Relaxed surfaces of Ti4CoN2 (Cmcm)

Miller indices refer to the conventional cell with roughly a = 3.0 Å, b = 10.2 Å, c = 10.8 Å. A slab's termination, or an adsorbate's site, needn't be the most stable one. Unless it was free, the lattice is the bulk crystal's, which may come from another functional.

A (132) slab (20 Co, 40 N and 80 Ti atoms), relaxed in r2SCAN:
140
Lattice="12.3104 0 0 -4.3919 12.8418 0 0 0 24.7242" pbc="T T F"
Ti 10.351 2.388 7.51
Ti 8.155 8.809 7.51
Ti 3.426 0.519 7.919
N 10.356 4.328 7.852
Co 1.822 4.719 7.896
Ti 1.23 6.94 7.919
N 8.16 10.749 7.852
Co -0.374 11.14 7.896
N 4.983 1.719 8.106
N 2.787 8.14 8.106
N 5.337 4.759 8.243
N 3.141 11.18 8.243
Ti 3.777 3.459 8.253
Ti 1.581 9.88 8.253
Ti 6.278 0.025 8.418
Ti 6.467 3.004 8.356
Ti 4.082 6.445 8.418
Ti 10.069 6.375 8.369
Ti 4.271 9.425 8.356
Ti 7.873 12.796 8.369
N -0.285 2.041 8.58
N -2.481 8.462 8.58
Co 8.513 1.706 8.698
Ti 6.983 5.901 8.698
Co 6.317 8.127 8.698
Ti 4.787 12.322 8.698
Ti -0.438 4.087 9.071
Ti -2.633 10.508 9.071
Ti 9.091 3.915 9.437
Ti 6.895 10.336 9.437
Ti 1.569 2.184 9.673
Ti -0.627 8.605 9.673
N 8.798 5.959 9.823
Co 0.138 6.394 9.822
N 6.602 12.38 9.823
Co -2.058 12.815 9.822
N 3.407 3.302 10.233
Ti 2.201 5.022 10.221
N 1.211 9.723 10.233
Ti 0.006 11.443 10.221
Ti 10.821 1.612 10.321
Ti 8.625 8.033 10.321
Ti 4.713 1.632 10.352
Ti 5.028 4.617 10.432
N 3.812 6.341 10.387
Ti 2.517 8.053 10.352
Ti 2.832 11.038 10.432
N 1.616 12.762 10.387
Co 7.034 3.284 10.614
Co 4.838 9.705 10.614
N 10.688 3.684 10.734
N 8.492 10.105 10.734
Ti 7.785 1.02 10.801
Ti 5.589 7.441 10.801
Ti -1.901 5.701 11.158
Ti -4.097 12.122 11.158
Ti 7.627 5.523 11.489
Ti 5.431 11.944 11.489
N 9.558 1.136 11.926
Co 0.886 1.52 11.919
Ti 0.152 3.782 11.903
N 7.363 7.557 11.926
Co -1.31 7.941 11.919
Ti -2.044 10.203 11.903
Ti 2.928 0.183 12.291
N 1.936 4.897 12.295
Ti 0.732 6.604 12.291
N -0.26 11.318 12.295
N 4.518 1.521 12.429
Ti 3.227 3.209 12.362
Ti 9.383 3.209 12.362
Ti 3.527 6.234 12.433
N 2.322 7.942 12.429
Ti 1.031 9.63 12.362
Ti 7.187 9.63 12.362
Ti 1.331 12.655 12.433
Ti 6.302 2.636 12.821
Co 5.568 4.898 12.806
N 9.207 5.282 12.798
Ti 4.106 9.057 12.821
Co 3.372 11.319 12.806
N 7.011 11.703 12.798
Ti 11.138 0.894 13.235
Ti 8.942 7.315 13.235
Ti 8.355 0.716 13.566
Ti 6.159 7.137 13.566
Ti -1.33 5.397 13.923
Ti -3.526 11.818 13.923
N 8.077 2.734 13.99
N 5.881 9.154 13.99
Co -0.579 3.133 14.11
Co -2.775 9.554 14.11
N 2.642 0.076 14.338
Ti 1.427 1.8 14.293
N 0.446 6.497 14.338
Ti -0.769 8.221 14.293
Ti 1.741 4.785 14.373
Ti 7.944 4.806 14.403
Ti -0.455 11.206 14.373
Ti 5.748 11.227 14.403
Ti 4.253 1.396 14.503
N 3.048 3.116 14.492
Ti 2.057 7.817 14.503
N 0.852 9.537 14.492
Co 6.316 0.023 14.902
N 9.967 0.458 14.901
Co 4.12 6.444 14.902
N 7.771 6.879 14.901
Ti 4.885 4.233 15.051
Ti 2.689 10.654 15.051
Ti 9.674 2.503 15.288
Ti 7.478 8.923 15.288
Ti 6.892 2.331 15.654
Ti 4.696 8.752 15.654
Ti 11.782 0.517 16.026
Co 10.252 4.711 16.026
Ti 9.586 6.938 16.026
Co 8.056 11.132 16.026
N 6.739 4.376 16.144
N 4.543 10.797 16.144
Ti 0.176 6.393 16.306
Ti -2.02 12.814 16.306
Ti 8.696 0.042 16.355
Ti -0.012 3.414 16.368
Ti 6.5 6.463 16.355
Ti -2.208 9.835 16.368
N 1.117 1.659 16.481
Ti 2.678 2.958 16.471
N -1.079 8.08 16.481
Ti 0.482 9.379 16.471
N 1.471 4.698 16.618
N -0.724 11.119 16.618
Co 4.632 1.699 16.828
Ti 3.029 5.898 16.805
Co 2.437 8.12 16.828
Ti 0.833 12.319 16.805
N 8.409 2.09 16.872
N 6.213 8.51 16.872
Ti 8.414 4.03 17.214
Ti 6.218 10.451 17.214

A (023) slab (16 Co, 32 N and 64 Ti atoms), relaxed in r2SCAN with the first 44 atoms held:
112
Lattice="3.0018 0 0 0 37.2818 0 0 0 26.0962" pbc="T T F"
Ti 1.501 1.251 11.143
Ti 0 19.892 11.143
N 0 2.665 11.476
N 1.501 21.306 11.476
N 1.501 12.141 11.586
N 0 30.782 11.586
Ti 1.501 4.148 11.741
Co 1.501 18.007 11.655
Ti 0 22.789 11.741
Co 0 36.648 11.655
Co 0 8.93 11.826
Co 1.501 27.571 11.826
N 0 14.796 11.895
N 1.501 33.437 11.895
N 0 5.632 12.006
N 1.501 24.273 12.006
Ti 1.501 7.045 12.338
Ti 0 25.686 12.338
Ti 0 12.929 12.806
Ti 1.501 31.57 12.806
Ti 1.501 10.44 12.892
Ti 0 29.081 12.892
Ti 1.501 15.543 13.204
Ti 0 34.184 13.204
Ti 0 2.004 13.516
Ti 1.501 20.645 13.516
Ti 0 18.157 13.602
Ti 1.501 36.798 13.602
Ti 0 5.399 14.07
Ti 1.501 24.04 14.07
N 1.501 6.813 14.403
N 0 25.454 14.403
N 0 16.29 14.513
N 1.501 34.931 14.513
Co 1.501 3.515 14.582
Co 0 22.156 14.582
Ti 0 8.296 14.668
Ti 1.501 26.937 14.668
N 0 0.303 14.822
Co 1.501 13.078 14.754
N 1.501 18.944 14.822
Co 0 31.719 14.754
N 1.501 9.78 14.933
N 0 28.421 14.933
Ti 1.501 7.109 7.647
Ti 0 25.75 7.647
Ti 0 9.854 7.751
Ti 1.501 12.395 7.824
Ti 1.501 28.495 7.751
Ti 0 31.036 7.824
Ti 1.501 15.851 8.246
Ti 0 34.492 8.246
N 0 17.206 8.514
N 1.501 35.847 8.514
N 0 7.963 8.675
Co 0 13.908 8.71
N 1.501 26.604 8.675
Co 1.501 32.549 8.71
Co 1.501 4.876 8.758
Co 0 23.517 8.758
N 1.501 10.639 8.923
N 0 29.28 8.923
Ti 1.501 18.603 9.001
Ti 0 37.244 9.001
N 1.501 1.462 9.074
N 0 20.103 9.074
Ti 0 2.852 9.369
Ti 1.501 21.493 9.369
Ti 1.501 8.814 9.881
Ti 0 27.455 9.881
Ti 0 6.26 10.007
Ti 1.501 24.901 10.007
Ti 0 11.38 10.283
Ti 1.501 30.021 10.283
Ti 0 16.47 10.597
Ti 1.501 35.111 10.597
Ti 1.501 14.004 10.658
Ti 0 32.645 10.658
Ti 0 11.182 15.224
Ti 1.501 29.823 15.224
Ti 0 14.62 15.801
Ti 1.501 17.083 15.754
Ti 1.501 33.261 15.801
Ti 0 35.723 15.754
Ti 1.501 1.074 16.107
Ti 0 19.714 16.107
Ti 0 3.681 16.48
Ti 1.501 6.137 16.486
Ti 1.501 22.322 16.48
Ti 0 24.777 16.486
Ti 1.501 9.602 17.014
Ti 0 28.243 17.014
N 0 10.996 17.312
N 1.501 29.637 17.312
Ti 1.501 12.49 17.382
Ti 0 31.131 17.382
N 0 1.851 17.477
N 1.501 20.491 17.477
N 1.501 4.39 17.64
Co 0 7.693 17.605
N 0 23.031 17.64
Co 1.501 26.333 17.605
Co 0 17.226 17.707
Co 1.501 35.867 17.707
N 0 13.896 17.876
N 1.501 32.537 17.876
Ti 1.501 15.254 18.149
Ti 0 33.895 18.149
Ti 0 0.102 18.591
Ti 1.501 2.705 18.567
Ti 1.501 18.743 18.591
Ti 0 21.345 18.567

A (131) slab (20 Co, 40 N and 80 Ti atoms), relaxed in r2SCAN with the first 54 atoms held:
140
Lattice="11.1586 0 0 -2.4226 13.3541 0 0 0 25.4667" pbc="T T F"
Ti 10.351 1.878 10.843
Ti 9.14 8.555 10.843
N -0.596 3.966 11.186
N -1.807 10.643 11.186
Ti -0.476 6.024 11.522
Ti -1.688 12.701 11.522
Ti 5.103 5.761 11.747
Ti 3.891 12.438 11.747
Co 6.956 4.138 11.764
Co 5.744 10.815 11.764
N 5.387 0.952 11.86
Ti 7.36 1.794 11.865
Ti 4.368 2.817 11.942
N 4.176 7.629 11.86
Ti 6.148 8.471 11.865
Ti 3.157 9.494 11.942
Ti 1.376 3.84 12.019
N 3.349 4.682 12.024
Ti 0.165 10.517 12.019
N 2.138 11.359 12.024
Co 1.78 1.495 12.12
Ti 2.422 6.55 12.137
Co 0.569 8.172 12.12
Ti 1.211 13.227 12.137
Ti 8.001 6.286 12.362
Ti 6.79 12.964 12.362
N 9.332 1.667 12.698
N 8.121 8.344 12.698
Ti 9.543 3.756 13.041
Ti 8.332 10.433 13.041
N 9.755 5.844 13.384
N 8.544 12.521 13.384
Ti -0.073 1.225 13.72
Ti -1.284 7.902 13.72
Ti 5.507 0.961 13.945
Ti 4.295 7.638 13.945
Co 6.148 6.016 13.962
Co 4.937 12.693 13.962
N 4.579 2.829 14.058
Ti 6.552 3.672 14.063
Ti 3.56 4.695 14.14
N 3.368 9.507 14.058
Ti 5.341 10.349 14.063
Ti 2.349 11.372 14.14
Ti 0.569 5.717 14.217
N 2.541 6.56 14.222
Ti -0.642 12.394 14.217
N 1.33 13.237 14.222
Ti 2.826 1.751 14.336
Co 0.973 3.373 14.318
Ti 1.614 8.428 14.336
Co -0.239 10.05 14.318
Ti 8.405 1.487 14.561
Ti 7.194 8.164 14.561
Ti 6.737 1.982 7.438
N 5.873 3.887 7.417
Ti 5.525 8.659 7.438
N 4.662 10.564 7.417
Co 8.585 0.356 7.526
N 5.053 0.926 7.53
Ti 7.776 4.745 7.515
Co 7.373 7.033 7.526
N 3.841 7.603 7.53
Ti 6.565 11.422 7.515
Co 2.364 4.4 7.74
Ti 4.912 5.734 7.7
Ti 2.108 6.675 7.7
Co 1.152 11.077 7.74
Ti 3.7 12.411 7.7
Ti 0.896 13.352 7.7
Ti 4.169 2.83 7.788
Ti 2.958 9.507 7.788
Ti 9.636 2.51 8.04
Ti 8.425 9.187 8.04
N 9.716 4.585 8.252
N 8.505 11.262 8.252
Ti 9.842 6.651 8.75
Ti 8.63 13.328 8.75
N 0.186 2.062 8.952
N -1.026 8.739 8.952
Ti 0.27 4.145 9.303
Ti -0.941 10.822 9.303
Co 7.798 2.27 9.505
Co 6.587 8.947 9.505
Ti 5.946 3.86 9.608
Ti 4.735 10.537 9.608
Ti 2.128 1.951 9.708
N 5.005 5.749 9.678
Ti 6.97 6.574 9.688
Ti 0.917 8.628 9.708
N 3.793 12.426 9.678
Ti 5.759 13.251 9.688
Ti 5.198 0.96 9.786
N 4.152 2.804 9.814
Co 1.35 6.318 9.812
Ti 3.987 7.637 9.786
N 2.941 9.481 9.814
Co 0.138 12.995 9.812
Ti 3.223 4.682 9.917
Ti 2.011 11.359 9.917
Ti 8.796 4.379 10.195
Ti 7.585 11.056 10.195
N 8.934 6.46 10.507
N 7.723 13.137 10.507
N 8.513 3.534 14.89
N 7.301 10.211 14.89
Ti 8.752 5.617 15.216
Ti 7.541 12.294 15.216
N 10.186 1.03 15.618
N 8.975 7.707 15.618
Ti 10.273 3.11 15.923
Ti 9.062 9.787 15.923
Co 6.565 1.174 16.128
Ti 4.664 2.803 16.105
Co 5.353 7.851 16.128
Ti 3.453 9.48 16.105
Ti 2.72 6.554 16.209
Ti 1.509 13.231 16.209
Ti 5.729 5.546 16.285
Ti 4.518 12.223 16.285
Ti 1.043 0.846 16.409
Ti 2.066 3.654 16.446
N 3.788 4.709 16.352
Co 0.136 5.207 16.446
Ti -0.168 7.523 16.409
Ti 0.855 10.331 16.446
N 2.577 11.386 16.352
Co -1.075 11.884 16.446
N 2.927 1.748 16.492
N 1.716 8.425 16.492
Ti 7.562 3.347 16.688
Ti 6.35 10.024 16.688
N 7.701 5.408 17.166
N 6.49 12.085 17.166
Ti 9.102 0.846 17.261
Ti 7.89 7.523 17.261
N 9.19 2.906 17.703
N 7.979 9.583 17.703
Ti 9.518 4.84 17.923
Ti 8.307 11.517 17.923

A (012) slab (12 Co, 24 N and 48 Ti atoms), relaxed in r2SCAN:
84
Lattice="3.0018 0 0 0 22.9764 0 0 0 28.9797" pbc="T T F"
N 0 20.041 7.693
Co 0 14.293 7.869
Ti 1.501 6.707 8.331
Ti 1.501 3.193 8.356
N 0 8.087 8.441
Ti 0 18.327 8.43
Ti 1.501 20.892 8.542
Ti 0 0.67 8.628
N 0 11.027 8.66
Ti 1.501 9.534 8.764
Ti 1.501 12.454 8.771
Co 0 4.825 9.011
Ti 1.501 15.709 9.024
N 1.501 1.576 9.678
N 0 21.936 9.774
Co 1.501 18.683 10.26
Ti 0 7.601 10.591
Ti 0 11.084 10.75
Ti 0 2.497 10.912
Ti 1.501 5.151 10.93
N 1.501 12.512 10.862
Ti 1.501 22.857 10.869
Ti 0 13.979 11.007
N 1.501 15.479 11.074
Ti 0 16.941 11.161
Ti 0 20.387 11.259
Co 1.501 9.256 11.45
N 1.501 3.422 12.102
N 0 6.088 12.06
Co 0 0.259 12.787
Ti 1.501 12.11 12.988
Ti 1.501 15.541 13.116
Ti 0 4.351 13.192
N 0 16.987 13.244
Ti 1.501 6.994 13.288
Ti 1.501 18.491 13.31
Ti 0 9.65 13.373
N 0 19.99 13.367
Ti 1.501 21.433 13.52
Ti 1.501 1.894 13.613
Co 0 13.73 13.874
N 0 7.905 14.492
N 1.501 10.584 14.488
Co 1.501 4.759 15.106
Ti 0 16.595 15.367
Ti 0 20.032 15.46
Ti 1.501 8.839 15.607
N 1.501 21.475 15.613
Ti 0 -0.002 15.67
N 1.501 1.502 15.736
Ti 0 11.495 15.692
Ti 1.501 14.138 15.788
Ti 0 2.948 15.864
Ti 0 6.379 15.993
Co 1.501 18.23 16.193
N 1.501 12.401 16.92
N 0 15.068 16.878
Co 0 9.233 17.53
Ti 1.501 21.078 17.72
Ti 1.501 1.548 17.819
N 0 3.009 17.906
Ti 1.501 4.509 17.973
N 0 5.977 18.119
Ti 0 13.338 18.05
Ti 1.501 15.992 18.068
Ti 0 18.609 18.111
Ti 1.501 7.404 18.23
Ti 1.501 10.888 18.39
Co 0 22.783 18.72
N 1.501 19.53 19.205
N 0 16.913 19.302
Ti 0 2.78 19.956
Co 1.501 13.664 19.969
Ti 0 6.035 20.209
Ti 0 8.955 20.216
N 1.501 7.462 20.32
Ti 1.501 17.819 20.352
Ti 0 20.573 20.438
Ti 1.501 0.162 20.55
N 1.501 10.402 20.539
Ti 0 11.782 20.65
Ti 0 15.296 20.624
Co 1.501 4.196 21.111
N 1.501 21.424 21.287

A (001) slab (4 Co, 8 N and 16 Ti atoms), relaxed in r2SCAN with the first 12 atoms held:
28
Lattice="3.0018 0 0 0 10.1539 0 0 0 23.9426" pbc="T T F"
Ti 0 0 10.037
Ti 1.501 5.077 10.037
N 1.501 1.365 10.676
N 0 6.442 10.676
Ti 0 2.712 11.219
Ti 1.501 7.789 11.219
Ti 1.501 0.728 12.724
Co 1.501 3.957 12.724
Ti 0 5.805 12.724
Co 0 9.034 12.724
Ti 0 2.712 14.228
Ti 1.501 7.789 14.228
Co 0 1.247 7.199
Co 1.501 6.324 7.199
Ti 0 4.466 7.5
Ti 1.501 9.543 7.5
Ti 1.501 2.356 8.827
Ti 0 7.433 8.827
N 0 3.711 9.42
N 1.501 8.788 9.42
N 1.501 1.383 14.799
N 0 6.46 14.799
Ti 1.501 5.064 15.326
Ti 0 10.141 15.326
N 0 3.752 16.078
N 1.501 8.829 16.078
Ti 1.501 2.503 16.559
Ti 0 7.58 16.559

A (011) slab (8 Co, 16 N and 32 Ti atoms, net moment 1.3 μB), relaxed in r2SCAN with the first 23 atoms held:
56
Lattice="3.0018 0 0 0 14.7853 0 0 0 29.7133" pbc="T T F"
N 0 9.897 11.646
Ti 0 3.906 12.2
Ti 1.501 11.299 12.2
N 0 12.7 12.753
Ti 1.501 6.39 13.107
Co 0 1.184 13.23
Ti 1.501 14.02 13.359
Ti 0 8.846 13.516
N 1.501 4.379 13.63
N 0 6.92 14.459
Ti 1.501 2.453 14.574
Ti 0 12.064 14.731
Co 1.501 10.115 14.859
Ti 0 4.909 14.983
N 1.501 13.384 15.337
Ti 0 0 15.89
Ti 1.501 7.393 15.89
N 1.501 1.402 16.443
Ti 0 9.876 16.797
Co 1.501 4.67 16.921
Ti 0 2.722 17.049
Ti 1.501 12.332 17.206
N 0 7.866 17.321
Co 1.501 3.013 7.434
Ti 0 5.117 7.459
N 1.501 6.404 7.971
Ti 1.501 0.349 8.743
Ti 0 7.715 8.71
N 1.501 9.163 9.069
Ti 0 2.904 9.383
Co 1.501 12.595 9.392
Ti 0 10.492 9.62
N 0 0.865 9.95
Ti 1.501 5.318 9.864
N 1.501 3.434 10.76
Ti 0 13.7 10.886
Ti 1.501 8.593 11.084
Co 0 6.637 11.159
Ti 1.501 1.441 11.309
N 1.501 10.404 18.138
Ti 0 5.96 18.264
Ti 1.501 0.806 18.43
Co 0 13.638 18.469
Ti 1.501 8.396 18.693
N 0 2.105 19.071
Ti 1.501 3.555 19.52
Ti 0 10.891 19.556
N 0 4.868 20.18
Ti 1.501 13.358 20.374
Co 0 8.152 20.635
Ti 1.501 6.157 20.707
Ti 0 0.881 20.831
N 1.501 11.383 21.029
N 0 13.867 21.673
Ti 1.501 9.467 21.802
Ti 0 12.01 22.257

A (012) slab (12 Co, 24 N and 48 Ti atoms, net moment 3.8 μB), relaxed in r2SCAN with the first 40 atoms held:
84
Lattice="3.0018 0 0 0 22.9764 0 0 0 29.4726" pbc="T T F"
Co 1.501 13.729 12.1
Ti 0 2.587 12.283
Ti 0 6.025 12.4
N 1.501 7.47 12.55
Ti 0 8.975 12.624
Ti 1.501 17.819 12.562
Ti 0 20.463 12.624
Ti 1.501 0.13 12.685
N 1.501 10.48 12.697
Ti 0 11.924 12.847
Ti 0 15.362 12.964
Co 1.501 4.221 13.148
N 0 1.066 13.795
N 1.501 21.37 13.827
Co 0 18.216 14.474
Ti 1.501 7.075 14.658
Ti 1.501 10.512 14.775
N 0 11.957 14.924
Ti 0 22.307 14.937
Ti 1.501 1.974 14.998
Ti 1.501 13.462 14.998
Ti 0 4.617 15.06
N 0 14.967 15.072
Ti 1.501 16.412 15.222
Ti 1.501 19.849 15.339
Co 0 8.708 15.522
N 0 2.881 16.201
N 1.501 5.554 16.17
Co 1.501 22.703 16.849
Ti 0 11.562 17.033
Ti 0 15 17.15
Ti 1.501 3.818 17.312
N 1.501 16.444 17.299
Ti 0 6.461 17.373
Ti 1.501 9.105 17.435
Ti 0 17.949 17.373
N 1.501 19.454 17.447
Ti 0 20.899 17.597
Ti 0 1.36 17.714
Co 1.501 13.195 17.897
Co 1.501 4.791 7.308
Ti 0 16.592 7.691
Ti 0 20.121 7.678
N 1.501 21.504 7.776
N 1.501 1.482 7.971
Ti 1.501 14.014 8.045
Ti 0 2.904 8.088
Ti 0 22.963 8.086
Ti 0 6.285 8.346
Co 1.501 18.217 8.363
N 0 14.997 9.019
N 1.501 12.454 9.177
Co 0 9.132 9.479
Ti 1.501 21.042 9.927
Ti 1.501 1.56 10.063
N 0 2.997 10.165
Ti 0 13.312 10.241
Ti 1.501 4.478 10.28
Ti 1.501 15.948 10.275
Ti 0 18.599 10.282
N 0 5.985 10.359
Ti 1.501 7.484 10.459
Ti 1.501 10.855 10.505
Co 0 22.71 10.762
N 1.501 19.542 11.406
N 0 16.876 11.456
N 1.501 7.38 18.6
N 0 10.029 18.568
Co 0 4.165 19.239
Ti 1.501 16.077 19.362
Ti 1.501 19.542 19.56
Ti 1.501 22.448 19.567
Ti 0 8.26 19.67
Ti 1.501 11.023 19.694
N 0 20.954 19.68
Ti 0 13.592 19.778
N 0 0.919 19.87
Ti 1.501 5.768 19.933
Ti 1.501 2.301 19.952
Co 0 17.612 20.405
N 1.501 14.564 20.901
N 0 11.843 20.97
Ti 0 15.548 21.798
Ti 1.501 12.771 21.953

A (112) slab (20 Co, 40 N and 80 Ti atoms), relaxed in r2SCAN:
140
Lattice="10.5884 0 0 1.702 12.1922 0 0 0 27.3218" pbc="T T F"
Ti 3.396 5.597 7.444
Ti 8.69 5.597 7.444
Co 1.96 3.875 7.603
Co 7.255 3.875 7.603
N 3.426 12.116 7.614
N 8.721 12.116 7.614
N 2.418 7.145 8.048
N 7.712 7.145 8.048
Ti 2.642 1.406 8.4
Ti 7.936 1.406 8.4
Ti 5.051 3.333 8.487
Ti 10.346 3.333 8.487
Ti 0.122 0.004 8.696
Ti 5.416 0.004 8.696
Ti 4.32 10.793 8.704
Ti 9.614 10.793 8.704
Ti 0.882 6.148 8.788
Ti 6.177 6.148 8.788
Ti 1.937 8.952 8.789
Ti 7.231 8.952 8.789
N 4.379 5.131 9.179
N 9.673 5.131 9.179
Co 5.12 8.602 9.609
Co 10.414 8.602 9.609
N 3.557 0.067 9.746
N 8.851 0.067 9.746
Ti 2.66 4.076 9.865
Ti 7.954 4.076 9.865
Ti 3.486 6.83 9.892
Ti 8.78 6.83 9.892
N 2.618 10.747 9.861
N 7.912 10.747 9.861
Co 1.072 2.173 10.038
Co 6.366 2.173 10.038
N 1.72 5.815 10.562
N 7.014 5.815 10.562
Ti 4.16 1.803 10.884
Ti 9.455 1.803 10.884
Ti 1.879 0.031 11.03
Ti 7.173 0.031 11.03
Ti 6.171 10.824 11.116
Ti 11.466 10.824 11.116
Ti 5.261 4.734 11.159
Ti 10.555 4.734 11.159
Ti 3.464 9.422 11.242
Ti 8.758 9.422 11.242
Ti 1.123 7.712 11.338
Ti 6.417 7.712 11.338
N 3.539 3.678 11.75
N 8.833 3.678 11.75
Co 4.196 7.252 12.16
Co 9.491 7.252 12.16
Ti 1.844 2.692 12.415
Ti 7.138 2.692 12.415
Ti 2.595 5.412 12.382
Ti 7.889 5.412 12.382
N 1.741 9.413 12.438
N 7.035 9.413 12.438
N 4.434 10.899 12.352
N 9.728 10.899 12.352
Co 0.224 0.862 12.634
Co 5.518 0.862 12.634
N 0.882 4.434 13.05
N 6.176 4.434 13.05
Ti 3.333 0.427 13.463
Ti 8.627 0.427 13.463
Ti 2.699 10.883 13.529
Ti 7.994 10.883 13.529
Ti 4.443 3.377 13.661
Ti 9.737 3.377 13.661
Ti 5.294 9.473 13.661
Ti 10.588 9.473 13.661
Ti 2.595 8.064 13.793
Ti 7.889 8.064 13.793
Ti 5.553 6.328 13.859
Ti 10.848 6.328 13.859
N 2.711 2.321 14.272
N 8.005 2.321 14.272
Co 3.368 5.893 14.688
Co 8.662 5.893 14.688
Ti 0.997 1.343 14.94
Ti 6.292 1.343 14.94
Ti 1.748 4.063 14.907
Ti 7.042 4.063 14.907
N 3.553 9.534 14.884
N 8.848 9.534 14.884
N 6.154 8.048 14.97
N 11.449 8.048 14.97
Co 6.392 11.695 15.162
Co 11.686 11.695 15.162
N 5.347 3.076 15.572
N 10.641 3.076 15.572
Ti 4.172 11.235 15.984
Ti 9.466 11.235 15.984
Ti 1.83 9.525 16.08
Ti 7.124 9.525 16.08
Ti 3.625 2.021 16.163
Ti 8.92 2.021 16.163
Ti 4.417 8.123 16.205
Ti 9.711 8.123 16.205
Ti 1.713 6.724 16.292
Ti 7.008 6.724 16.292
Ti 4.726 4.952 16.438
Ti 10.02 4.952 16.438
N 1.872 0.939 16.76
N 7.166 0.939 16.76
Co 2.52 4.582 17.283
Co 7.815 4.582 17.283
Ti 1.808 12.117 17.43
Ti 7.102 12.117 17.43
Ti 0.933 2.678 17.457
Ti 6.227 2.678 17.457
N 2.677 8.2 17.461
N 7.971 8.2 17.461
N 5.329 6.688 17.575
N 10.624 6.688 17.575
Co 5.468 10.345 17.713
Co 10.763 10.345 17.713
N 4.507 1.623 18.143
N 9.802 1.623 18.143
Ti 2.71 0.607 18.534
Ti 8.004 0.607 18.534
Ti 3.358 9.995 18.533
Ti 8.652 9.995 18.533
Ti 3.47 6.751 18.626
Ti 8.764 6.751 18.626
Ti 6.269 8.154 18.618
Ti 11.563 8.154 18.618
Ti 3.835 3.422 18.835
Ti 9.129 3.422 18.835
Ti 0.95 5.349 18.922
Ti 6.244 5.349 18.922
N 2.877 11.802 19.274
N 8.171 11.802 19.274
Co 1.632 2.88 19.719
Co 6.926 2.88 19.719
N 1.868 6.831 19.708
N 7.162 6.831 19.708
Ti 0.196 1.158 19.877
Ti 5.49 1.158 19.877

A (021) slab (12 Co, 24 N and 48 Ti atoms), relaxed in r2SCAN:
84
Lattice="3.0018 0 0 0 23.7721 0 0 0 28.4716" pbc="T T F"
Ti 1.501 1.991 7.642
Ti 1.501 7.276 8.039
Ti 0 19.21 8.032
Ti 0 22.968 8.03
Ti 1.501 11.044 8.087
N 0 3.163 8.238
N 1.501 9.144 8.311
N 0 21.068 8.309
N 1.501 15.294 8.489
Ti 0 16.286 9.131
Ti 1.501 4.325 9.188
Co 1.501 0.136 9.408
Co 0 11.935 9.495
Co 0 6.353 9.592
Co 1.501 18.375 9.611
Ti 0 9.101 9.785
Ti 1.501 21.036 9.795
Ti 1.501 14.009 9.856
Ti 0 2.112 10.066
N 0 15.075 10.864
N 1.501 3.199 10.976
N 1.501 9.161 11.221
N 0 21.085 11.238
Ti 1.501 11.241 11.279
Ti 0 23.165 11.32
Ti 1.501 7.045 11.454
Ti 0 18.963 11.47
Ti 0 4.359 11.891
Ti 1.501 16.216 11.919
Ti 1.501 1.606 12.444
Ti 0 13.477 12.371
Ti 0 9.274 12.666
N 0 11.351 12.718
Ti 1.501 21.179 12.693
N 1.501 23.26 12.743
N 1.501 5.494 12.893
N 0 17.383 12.872
Ti 0 6.561 13.897
Ti 1.501 18.44 13.897
Co 1.501 14.296 14.014
Co 0 2.419 14.079
Ti 1.501 11.377 14.213
Ti 0 23.241 14.258
Co 1.501 8.426 14.392
Co 0 20.322 14.457
Ti 1.501 4.284 14.574
Ti 0 16.177 14.574
N 0 5.351 15.578
N 1.501 17.234 15.599
N 0 11.358 15.728
Ti 1.501 1.571 15.806
Ti 0 13.438 15.778
N 1.501 23.266 15.754
Ti 0 9.24 16.027
Ti 1.501 21.14 16.1
Ti 1.501 6.486 16.58
Ti 0 18.402 16.552
Ti 0 3.801 17.017
Ti 1.501 15.655 17.001
N 0 1.684 17.25
Ti 1.501 11.452 17.151
N 1.501 13.533 17.233
Ti 0 23.377 17.193
N 0 7.646 17.495
N 1.501 19.542 17.607
Ti 1.501 8.734 18.406
Ti 0 20.609 18.616
Ti 1.501 1.745 18.686
Ti 0 13.582 18.676
Co 1.501 4.493 18.879
Co 0 16.242 18.86
Co 1.501 22.683 18.976
Co 0 10.71 19.063
Ti 0 6.52 19.283
Ti 1.501 18.331 19.34
N 0 19.324 19.982
N 0 1.701 20.16
N 1.501 7.683 20.233
N 1.501 13.55 20.162
Ti 0 3.57 20.432
Ti 1.501 11.649 20.441
Ti 1.501 15.407 20.439
Ti 0 23.573 20.384
Ti 0 8.855 20.829
